Relaxed crystal structures

BiScO4 (P2/c), relaxed in r2SCANh:
{"group": "P2/c", "cell": {"a": 4.886, "b": 5.782, "c": 5.303, "beta": 91.34}, "sites": [["Bi", "2e", 0, 0.1744, 0.25], ["Sc", "2f", 0.5, 0.6643, 0.25], ["O", "4g", 0.2276, 0.1057, 0.9256], ["O", "4g", 0.2718, 0.3951, 0.4193]]}

Bi11Sc12O44(PO4) (C2), relaxed in r2SCANh:
{"group": "C2", "cell": {"a": 14.409, "b": 11.631, "c": 11.461, "beta": 112.33}, "sites": [["Bi", "2a", 0, 0, 0], ["Bi", "4c", 0.0716, 0.3199, 0.8334], ["Bi", "4c", 0.083, 0.8253, 0.8326], ["Bi", "4c", 0.1629, 0.4975, 0.6652], ["Bi", "4c", 0.1683, 0.9979, 0.6674], ["Bi", "4c", 0.2494, 0.8199, 0.4979], ["Sc", "2b", 0, 0.2386, 0.5], ["Sc", "2b", 0, 0.7393, 0.5], ["Sc", "4c", 0.0825, 0.578, 0.3242], ["Sc", "4c", 0.0848, 0.0765, 0.3344], ["Sc", "4c", 0.1682, 0.241, 0.1678], ["Sc", "4c", 0.1715, 0.7518, 0.1646], ["Sc", "4c", 0.2433, 0.5771, 0.9997], ["P", "2a", 0, 0.5421, 0], ["O", "4c", 0.0211, 0.2075, 0.685], ["O", "4c", 0.0217, 0.7119, 0.6888], ["O", "4c", 0.0337, 0.464, 0.7], ["O", "4c", 0.036, 0.9619, 0.6971], ["O", "4c", 0.0472, 0.8592, 0.1331], ["O", "4c", 0.0521, 0.6141, 0.123], ["O", "4c", 0.0601, 0.3493, 0.1579], ["O", "4c", 0.0634, 0.1064, 0.1482], ["O", "4c", 0.0903, 0.4813, 0.9791], ["O", "4c", 0.1025, 0.6042, 0.5134], ["O", "4c", 0.1061, 0.1059, 0.5206], ["O", "4c", 0.1204, 0.3533, 0.5372], ["O", "4c", 0.1201, 0.8554, 0.5333], ["O", "4c", 0.1314, 0.9658, 0.9668], ["O", "4c", 0.1474, 0.2126, 0.9809], ["O", "4c", 0.1484, 0.7177, 0.9799], ["O", "4c", 0.1861, 0.7124, 0.3464], ["O", "4c", 0.1948, 0.2055, 0.3592], ["O", "4c", 0.2033, 0.957, 0.3592], ["O", "4c", 0.2037, 0.4641, 0.3703], ["O", "4c", 0.2071, 0.3636, 0.8144], ["O", "4c", 0.216, 0.8623, 0.8055], ["O", "4c", 0.2239, 0.6064, 0.8134], ["O", "4c", 0.2327, 0.1084, 0.8145]]}

Bi12Sc11InO48 (C2), relaxed in r2SCANh:
{"group": "C2", "cell": {"a": 14.605, "b": 11.571, "c": 11.582, "beta": 113}, "sites": [["Bi", "2a", 0, 0, 0], ["Bi", "2a", 0, 0.4991, 0], ["Bi", "4c", 0.0833, 0.3247, 0.8333], ["Bi", "4c", 0.0837, 0.8258, 0.834], ["Bi", "4c", 0.167, 0.0002, 0.6669], ["Bi", "4c", 0.1667, 0.4994, 0.6673], ["Bi", "4c", 0.2492, 0.3247, 0.5005], ["Sc", "2b", 0, 0.2442, 0.5], ["Sc", "4c", 0.0836, 0.0795, 0.3338], ["Sc", "4c", 0.0837, 0.5789, 0.3324], ["Sc", "4c", 0.1664, 0.7449, 0.1666], ["Sc", "4c", 0.1667, 0.2443, 0.1669], ["Sc", "4c", 0.2496, 0.5806, 0.9998], ["In", "2b", 0, 0.7474, 0.5], ["O", "4c", 0.0209, 0.2143, 0.6863], ["O", "4c", 0.0218, 0.7132, 0.69], ["O", "4c", 0.0366, 0.4646, 0.6991], ["O", "4c", 0.037, 0.9651, 0.6986], ["O", "4c", 0.0465, 0.8599, 0.134], ["O", "4c", 0.0466, 0.3593, 0.1345], ["O", "4c", 0.0623, 0.1099, 0.1473], ["O", "4c", 0.0627, 0.6096, 0.1466], ["O", "4c", 0.1046, 0.1104, 0.5199], ["O", "4c", 0.1063, 0.6083, 0.5195], ["O", "4c", 0.1199, 0.359, 0.5327], ["O", "4c", 0.1207, 0.8629, 0.5299], ["O", "4c", 0.1298, 0.4652, 0.9676], ["O", "4c", 0.13, 0.9658, 0.9676], ["O", "4c", 0.1457, 0.2149, 0.9806], ["O", "4c", 0.1461, 0.7153, 0.9808], ["O", "4c", 0.1874, 0.2147, 0.3531], ["O", "4c", 0.1874, 0.7145, 0.3526], ["O", "4c", 0.2033, 0.4647, 0.3655], ["O", "4c", 0.2035, 0.9646, 0.365], ["O", "4c", 0.2132, 0.3593, 0.8013], ["O", "4c", 0.213, 0.8592, 0.7999], ["O", "4c", 0.2292, 0.1102, 0.8139], ["O", "4c", 0.2296, 0.6097, 0.8142]]}

Bi11Sc12AsO48 (C2), relaxed in r2SCANh:
{"group": "C2", "cell": {"a": 14.543, "b": 11.501, "c": 11.484, "beta": 112.97}, "sites": [["Bi", "2a", 0, 0, 0], ["Bi", "4c", 0.0814, 0.3269, 0.8377], ["Bi", "4c", 0.0828, 0.8253, 0.832], ["Bi", "4c", 0.1675, 0.9988, 0.6663], ["Bi", "4c", 0.168, 0.4977, 0.6668], ["Bi", "4c", 0.247, 0.8206, 0.4967], ["Sc", "2b", 0, 0.2451, 0.5], ["Sc", "2b", 0, 0.7378, 0.5], ["Sc", "4c", 0.0811, 0.5748, 0.3231], ["Sc", "4c", 0.0827, 0.0801, 0.3328], ["Sc", "4c", 0.1649, 0.741, 0.1606], ["Sc", "4c", 0.166, 0.2471, 0.1655], ["Sc", "4c", 0.2461, 0.5763, 0.9983], ["As", "2a", 0, 0.494, 0], ["O", "4c", 0.0199, 0.2165, 0.6879], ["O", "4c", 0.0209, 0.7108, 0.6883], ["O", "4c", 0.0364, 0.9643, 0.6971], ["O", "4c", 0.0369, 0.4629, 0.6987], ["O", "4c", 0.0461, 0.3666, 0.124], ["O", "4c", 0.0468, 0.8577, 0.134], ["O", "4c", 0.0559, 0.5941, 0.1275], ["O", "4c", 0.0616, 0.1119, 0.1465], ["O", "4c", 0.1045, 0.1097, 0.5198], ["O", "4c", 0.1044, 0.605, 0.5155], ["O", "4c", 0.1172, 0.4706, 0.9728], ["O", "4c", 0.1191, 0.856, 0.5325], ["O", "4c", 0.1229, 0.3553, 0.5357], ["O", "4c", 0.1297, 0.9656, 0.9671], ["O", "4c", 0.1469, 0.2133, 0.9814], ["O", "4c", 0.1475, 0.7152, 0.9779], ["O", "4c", 0.185, 0.7102, 0.3468], ["O", "4c", 0.1891, 0.2128, 0.3537], ["O", "4c", 0.2011, 0.9621, 0.364], ["O", "4c", 0.2032, 0.4613, 0.3655], ["O", "4c", 0.2141, 0.861, 0.8035], ["O", "4c", 0.2145, 0.3616, 0.809], ["O", "4c", 0.2285, 0.6103, 0.813], ["O", "4c", 0.2288, 0.1095, 0.8142]]}

YBi12Sc11O48 (C2), relaxed in r2SCANh:
{"group": "C2", "cell": {"a": 14.69, "b": 11.558, "c": 11.579, "beta": 112.89}, "sites": [["Y", "2a", 0, 0, 0], ["Bi", "2b", 0, 0.2427, 0.5], ["Bi", "2b", 0, 0.7415, 0.5], ["Bi", "4c", 0.0833, 0.5665, 0.333], ["Bi", "4c", 0.0856, 0.0692, 0.3357], ["Bi", "4c", 0.166, 0.7428, 0.1676], ["Bi", "4c", 0.1717, 0.2435, 0.1682], ["Bi", "4c", 0.2441, 0.5671, 0.9993], ["Sc", "2a", 0, 0.4842, 0], ["Sc", "4c", 0.0823, 0.8226, 0.8316], ["Sc", "4c", 0.0834, 0.3188, 0.8342], ["Sc", "4c", 0.1657, 0.4868, 0.6669], ["Sc", "4c", 0.166, 0.9888, 0.6676], ["Sc", "4c", 0.2488, 0.8237, 0.4992], ["O", "4c", 0.0208, 0.4546, 0.1868], ["O", "4c", 0.0239, 0.9536, 0.196], ["O", "4c", 0.0368, 0.7067, 0.1992], ["O", "4c", 0.0378, 0.2023, 0.1914], ["O", "4c", 0.0455, 0.1034, 0.6343], ["O", "4c", 0.0456, 0.6008, 0.6337], ["O", "4c", 0.0623, 0.3514, 0.6478], ["O", "4c", 0.0639, 0.8522, 0.6459], ["O", "4c", 0.1056, 0.3523, 0.0202], ["O", "4c", 0.1062, 0.8503, 0.0192], ["O", "4c", 0.1176, 0.601, 0.0335], ["O", "4c", 0.1295, 0.1089, 0.0308], ["O", "4c", 0.1292, 0.7083, 0.4667], ["O", "4c", 0.1296, 0.2101, 0.466], ["O", "4c", 0.1457, 0.4573, 0.4809], ["O", "4c", 0.1474, 0.9593, 0.4825], ["O", "4c", 0.1856, 0.4558, 0.8527], ["O", "4c", 0.1878, 0.9577, 0.8535], ["O", "4c", 0.1986, 0.7073, 0.8621], ["O", "4c", 0.2058, 0.207, 0.8652], ["O", "4c", 0.2128, 0.6022, 0.3013], ["O", "4c", 0.2146, 0.1022, 0.301], ["O", "4c", 0.2292, 0.3543, 0.3141], ["O", "4c", 0.2298, 0.8531, 0.3144]]}

Bi11Sc12O44(PO4) (C2), relaxed in HSEsol:
{"group": "C2", "cell": {"a": 14.317, "b": 11.517, "c": 11.375, "beta": 112.22}, "sites": [["Bi", "2a", 0, 0, 0], ["Bi", "4c", 0.0717, 0.3195, 0.8333], ["Bi", "4c", 0.0829, 0.8245, 0.8326], ["Bi", "4c", 0.1633, 0.4975, 0.6653], ["Bi", "4c", 0.168, 0.9979, 0.6672], ["Bi", "4c", 0.249, 0.8191, 0.4977], ["Sc", "2b", 0, 0.2391, 0.5], ["Sc", "2b", 0, 0.7389, 0.5], ["Sc", "4c", 0.0824, 0.5766, 0.3241], ["Sc", "4c", 0.0847, 0.0759, 0.3342], ["Sc", "4c", 0.1681, 0.2415, 0.1678], ["Sc", "4c", 0.1715, 0.7517, 0.1645], ["Sc", "4c", 0.2435, 0.5764, 0.9996], ["P", "2a", 0, 0.5407, 0], ["O", "4c", 0.0215, 0.207, 0.6852], ["O", "4c", 0.0217, 0.711, 0.6889], ["O", "4c", 0.0343, 0.4632, 0.6994], ["O", "4c", 0.0363, 0.9613, 0.6973], ["O", "4c", 0.0469, 0.8591, 0.133], ["O", "4c", 0.0523, 0.6133, 0.1233], ["O", "4c", 0.06, 0.3506, 0.1586], ["O", "4c", 0.0629, 0.107, 0.1479], ["O", "4c", 0.091, 0.48, 0.9785], ["O", "4c", 0.1028, 0.6039, 0.5135], ["O", "4c", 0.106, 0.1061, 0.5205], ["O", "4c", 0.1202, 0.8553, 0.5332], ["O", "4c", 0.1211, 0.3531, 0.5374], ["O", "4c", 0.1311, 0.9652, 0.9668], ["O", "4c", 0.1475, 0.2125, 0.9808], ["O", "4c", 0.1483, 0.717, 0.9798], ["O", "4c", 0.1859, 0.7116, 0.3464], ["O", "4c", 0.1947, 0.2051, 0.359], ["O", "4c", 0.2032, 0.9562, 0.3588], ["O", "4c", 0.2045, 0.4635, 0.3711], ["O", "4c", 0.2069, 0.3636, 0.8146], ["O", "4c", 0.2155, 0.8621, 0.8051], ["O", "4c", 0.2242, 0.6064, 0.8134], ["O", "4c", 0.2327, 0.1081, 0.8144]]}

Bi12Sc11InO48 (C2), relaxed in HSEsol:
{"group": "C2", "cell": {"a": 14.505, "b": 11.478, "c": 11.495, "beta": 112.95}, "sites": [["Bi", "2a", 0, 0, 0], ["Bi", "2a", 0, 0.4991, 0], ["Bi", "4c", 0.0832, 0.3245, 0.8333], ["Bi", "4c", 0.0837, 0.8257, 0.834], ["Bi", "4c", 0.167, 0.0003, 0.6669], ["Bi", "4c", 0.1668, 0.4992, 0.6673], ["Bi", "4c", 0.2493, 0.3244, 0.5005], ["Sc", "2b", 0, 0.2444, 0.5], ["Sc", "4c", 0.0836, 0.0792, 0.3338], ["Sc", "4c", 0.0837, 0.5785, 0.3324], ["Sc", "4c", 0.1664, 0.745, 0.1666], ["Sc", "4c", 0.1667, 0.2445, 0.1669], ["Sc", "4c", 0.2496, 0.5803, 0.9998], ["In", "2b", 0, 0.7476, 0.5], ["O", "4c", 0.0209, 0.2142, 0.6865], ["O", "4c", 0.0217, 0.713, 0.6902], ["O", "4c", 0.0369, 0.4643, 0.6991], ["O", "4c", 0.0373, 0.965, 0.6988], ["O", "4c", 0.0463, 0.3594, 0.1344], ["O", "4c", 0.0462, 0.86, 0.1339], ["O", "4c", 0.0623, 0.1099, 0.1471], ["O", "4c", 0.0627, 0.6096, 0.1465], ["O", "4c", 0.1046, 0.1104, 0.52], ["O", "4c", 0.1064, 0.6082, 0.5197], ["O", "4c", 0.1202, 0.359, 0.5328], ["O", "4c", 0.121, 0.863, 0.53], ["O", "4c", 0.1295, 0.4649, 0.9675], ["O", "4c", 0.1298, 0.9656, 0.9675], ["O", "4c", 0.1457, 0.2147, 0.9805], ["O", "4c", 0.1461, 0.7152, 0.9807], ["O", "4c", 0.1875, 0.2145, 0.3532], ["O", "4c", 0.1874, 0.7143, 0.3528], ["O", "4c", 0.2036, 0.4644, 0.3656], ["O", "4c", 0.2038, 0.9642, 0.3651], ["O", "4c", 0.2129, 0.3593, 0.8012], ["O", "4c", 0.2127, 0.8593, 0.7998], ["O", "4c", 0.2293, 0.1102, 0.8137], ["O", "4c", 0.2296, 0.6096, 0.814]]}

Bi12Sc11AlO48 (C2), relaxed in r2SCANh:
{"group": "C2", "cell": {"a": 14.494, "b": 11.526, "c": 11.537, "beta": 112.97}, "sites": [["Bi", "2a", 0, 0, 0], ["Bi", "2a", 0, 0.4973, 0], ["Bi", "4c", 0.0801, 0.3199, 0.8286], ["Bi", "4c", 0.0834, 0.8245, 0.8335], ["Bi", "4c", 0.1614, 0.4971, 0.6647], ["Bi", "4c", 0.1659, 0.0002, 0.6646], ["Bi", "4c", 0.2439, 0.3236, 0.4987], ["Sc", "2b", 0, 0.7468, 0.5], ["Sc", "4c", 0.084, 0.5821, 0.3327], ["Sc", "4c", 0.0846, 0.0784, 0.3364], ["Sc", "4c", 0.1674, 0.7443, 0.1661], ["Sc", "4c", 0.168, 0.2422, 0.1656], ["Sc", "4c", 0.2483, 0.5766, 0.9991], ["Al", "2b", 0, 0.2365, 0.5], ["O", "4c", 0.0177, 0.2162, 0.6724], ["O", "4c", 0.0213, 0.715, 0.6859], ["O", "4c", 0.0343, 0.4661, 0.7023], ["O", "4c", 0.0362, 0.9648, 0.6986], ["O", "4c", 0.0474, 0.8598, 0.1352], ["O", "4c", 0.048, 0.3565, 0.1356], ["O", "4c", 0.0606, 0.1098, 0.149], ["O", "4c", 0.0626, 0.6096, 0.1462], ["O", "4c", 0.0999, 0.1149, 0.5201], ["O", "4c", 0.1033, 0.6096, 0.5191], ["O", "4c", 0.1099, 0.3511, 0.5313], ["O", "4c", 0.1217, 0.861, 0.5298], ["O", "4c", 0.1294, 0.4606, 0.9678], ["O", "4c", 0.1308, 0.9629, 0.9696], ["O", "4c", 0.1438, 0.2109, 0.9778], ["O", "4c", 0.1457, 0.713, 0.9798], ["O", "4c", 0.188, 0.2123, 0.3522], ["O", "4c", 0.1899, 0.7146, 0.3534], ["O", "4c", 0.202, 0.465, 0.3657], ["O", "4c", 0.2086, 0.9637, 0.3688], ["O", "4c", 0.2113, 0.3579, 0.8002], ["O", "4c", 0.2132, 0.8591, 0.8003], ["O", "4c", 0.228, 0.1089, 0.8134], ["O", "4c", 0.2283, 0.607, 0.8131]]}

LuBi12Sc11O48 (C2), relaxed in r2SCANh:
{"group": "C2", "cell": {"a": 14.653, "b": 11.566, "c": 11.581, "beta": 112.95}, "sites": [["Lu", "2a", 0, 0, 0], ["Bi", "2b", 0, 0.2472, 0.5], ["Bi", "2b", 0, 0.7462, 0.5], ["Bi", "4c", 0.0833, 0.5716, 0.3331], ["Bi", "4c", 0.0849, 0.0736, 0.3352], ["Bi", "4c", 0.1664, 0.747, 0.1674], ["Bi", "4c", 0.1699, 0.2478, 0.1678], ["Bi", "4c", 0.2461, 0.5721, 0.9995], ["Sc", "2a", 0, 0.4898, 0], ["Sc", "4c", 0.0833, 0.3249, 0.8339], ["Sc", "4c", 0.0827, 0.8273, 0.832], ["Sc", "4c", 0.1661, 0.4915, 0.6669], ["Sc", "4c", 0.1662, 0.9929, 0.6673], ["Sc", "4c", 0.2491, 0.8283, 0.4994], ["O", "4c", 0.0209, 0.4604, 0.1866], ["O", "4c", 0.023, 0.9596, 0.1933], ["O", "4c", 0.0375, 0.2091, 0.1943], ["O", "4c", 0.0368, 0.7117, 0.1991], ["O", "4c", 0.0459, 0.1077, 0.6342], ["O", "4c", 0.046, 0.6059, 0.634], ["O", "4c", 0.0623, 0.3565, 0.6476], ["O", "4c", 0.0634, 0.8569, 0.6462], ["O", "4c", 0.1051, 0.357, 0.02], ["O", "4c", 0.1057, 0.8552, 0.0193], ["O", "4c", 0.1185, 0.6058, 0.0332], ["O", "4c", 0.1263, 0.1113, 0.0316], ["O", "4c", 0.1294, 0.7129, 0.467], ["O", "4c", 0.1298, 0.2142, 0.4667], ["O", "4c", 0.1457, 0.4621, 0.4807], ["O", "4c", 0.1469, 0.9634, 0.4819], ["O", "4c", 0.1863, 0.4611, 0.8528], ["O", "4c", 0.1876, 0.9624, 0.8533], ["O", "4c", 0.2002, 0.7122, 0.8634], ["O", "4c", 0.2049, 0.2119, 0.8654], ["O", "4c", 0.213, 0.6067, 0.3013], ["O", "4c", 0.2142, 0.1069, 0.3011], ["O", "4c", 0.2292, 0.3584, 0.314], ["O", "4c", 0.2296, 0.8575, 0.3141]]}

Bi11Sc12NbO48 (C2), relaxed in r2SCANh:
{"group": "C2", "cell": {"a": 14.538, "b": 11.546, "c": 11.534, "beta": 112.75}, "sites": [["Bi", "2a", 0, 0, 0], ["Bi", "4c", 0.0804, 0.3254, 0.8349], ["Bi", "4c", 0.0838, 0.8256, 0.8332], ["Bi", "4c", 0.1663, 0.5004, 0.667], ["Bi", "4c", 0.1669, 0.0005, 0.6668], ["Bi", "4c", 0.25, 0.3246, 0.5002], ["Sc", "2b", 0, 0.2451, 0.5], ["Sc", "2b", 0, 0.7441, 0.5], ["Sc", "4c", 0.0835, 0.0806, 0.3332], ["Sc", "4c", 0.0835, 0.5801, 0.3318], ["Sc", "4c", 0.1644, 0.2475, 0.1646], ["Sc", "4c", 0.1687, 0.7471, 0.1667], ["Sc", "4c", 0.2476, 0.5786, 0.999], ["Nb", "2a", 0, 0.5083, 0], ["O", "4c", 0.0208, 0.215, 0.6863], ["O", "4c", 0.0207, 0.7144, 0.6872], ["O", "4c", 0.0362, 0.4662, 0.6995], ["O", "4c", 0.0366, 0.9652, 0.6987], ["O", "4c", 0.0464, 0.3614, 0.1313], ["O", "4c", 0.0466, 0.8588, 0.1341], ["O", "4c", 0.0613, 0.6049, 0.1395], ["O", "4c", 0.0619, 0.1104, 0.1467], ["O", "4c", 0.1043, 0.6097, 0.5183], ["O", "4c", 0.1048, 0.1104, 0.5198], ["O", "4c", 0.1202, 0.3596, 0.5332], ["O", "4c", 0.1201, 0.8595, 0.5327], ["O", "4c", 0.1221, 0.4677, 0.9703], ["O", "4c", 0.1304, 0.9653, 0.968], ["O", "4c", 0.1448, 0.7149, 0.9799], ["O", "4c", 0.1474, 0.2145, 0.9807], ["O", "4c", 0.1883, 0.2146, 0.3529], ["O", "4c", 0.1877, 0.7147, 0.3516], ["O", "4c", 0.203, 0.4653, 0.3654], ["O", "4c", 0.2032, 0.9644, 0.3646], ["O", "4c", 0.2121, 0.361, 0.8041], ["O", "4c", 0.2141, 0.8613, 0.8024], ["O", "4c", 0.2283, 0.6108, 0.8137], ["O", "4c", 0.2301, 0.1103, 0.8142]]}

Bi11Sc12TaO48 (C2), relaxed in r2SCANh:
{"group": "C2", "cell": {"a": 14.544, "b": 11.545, "c": 11.534, "beta": 112.8}, "sites": [["Bi", "2a", 0, 0, 0], ["Bi", "4c", 0.0812, 0.3254, 0.8348], ["Bi", "4c", 0.0838, 0.8257, 0.8332], ["Bi", "4c", 0.1665, 0.5003, 0.6669], ["Bi", "4c", 0.167, 0.0004, 0.6668], ["Bi", "4c", 0.2499, 0.8245, 0.4997], ["Sc", "2b", 0, 0.2451, 0.5], ["Sc", "2b", 0, 0.7438, 0.5], ["Sc", "4c", 0.0834, 0.0805, 0.3332], ["Sc", "4c", 0.0833, 0.5801, 0.3309], ["Sc", "4c", 0.1645, 0.2474, 0.1649], ["Sc", "4c", 0.1679, 0.7462, 0.1662], ["Sc", "4c", 0.2477, 0.5785, 0.9989], ["Ta", "2a", 0, 0.5053, 0], ["O", "4c", 0.0208, 0.2151, 0.6864], ["O", "4c", 0.0208, 0.7143, 0.6873], ["O", "4c", 0.0364, 0.466, 0.6997], ["O", "4c", 0.0366, 0.9652, 0.6986], ["O", "4c", 0.0457, 0.3618, 0.1304], ["O", "4c", 0.0466, 0.8589, 0.1342], ["O", "4c", 0.0615, 0.6046, 0.1391], ["O", "4c", 0.0619, 0.1106, 0.1467], ["O", "4c", 0.1042, 0.6096, 0.518], ["O", "4c", 0.1047, 0.1104, 0.5197], ["O", "4c", 0.1203, 0.3595, 0.5332], ["O", "4c", 0.1201, 0.8593, 0.5327], ["O", "4c", 0.1226, 0.4677, 0.9703], ["O", "4c", 0.1303, 0.9655, 0.968], ["O", "4c", 0.1453, 0.7151, 0.9797], ["O", "4c", 0.1471, 0.2145, 0.9808], ["O", "4c", 0.1881, 0.2147, 0.3529], ["O", "4c", 0.1876, 0.7146, 0.3516], ["O", "4c", 0.2029, 0.4651, 0.3651], ["O", "4c", 0.2031, 0.9645, 0.365], ["O", "4c", 0.2126, 0.361, 0.8039], ["O", "4c", 0.2142, 0.8612, 0.8023], ["O", "4c", 0.2285, 0.6108, 0.8136], ["O", "4c", 0.2297, 0.1104, 0.8142]]}
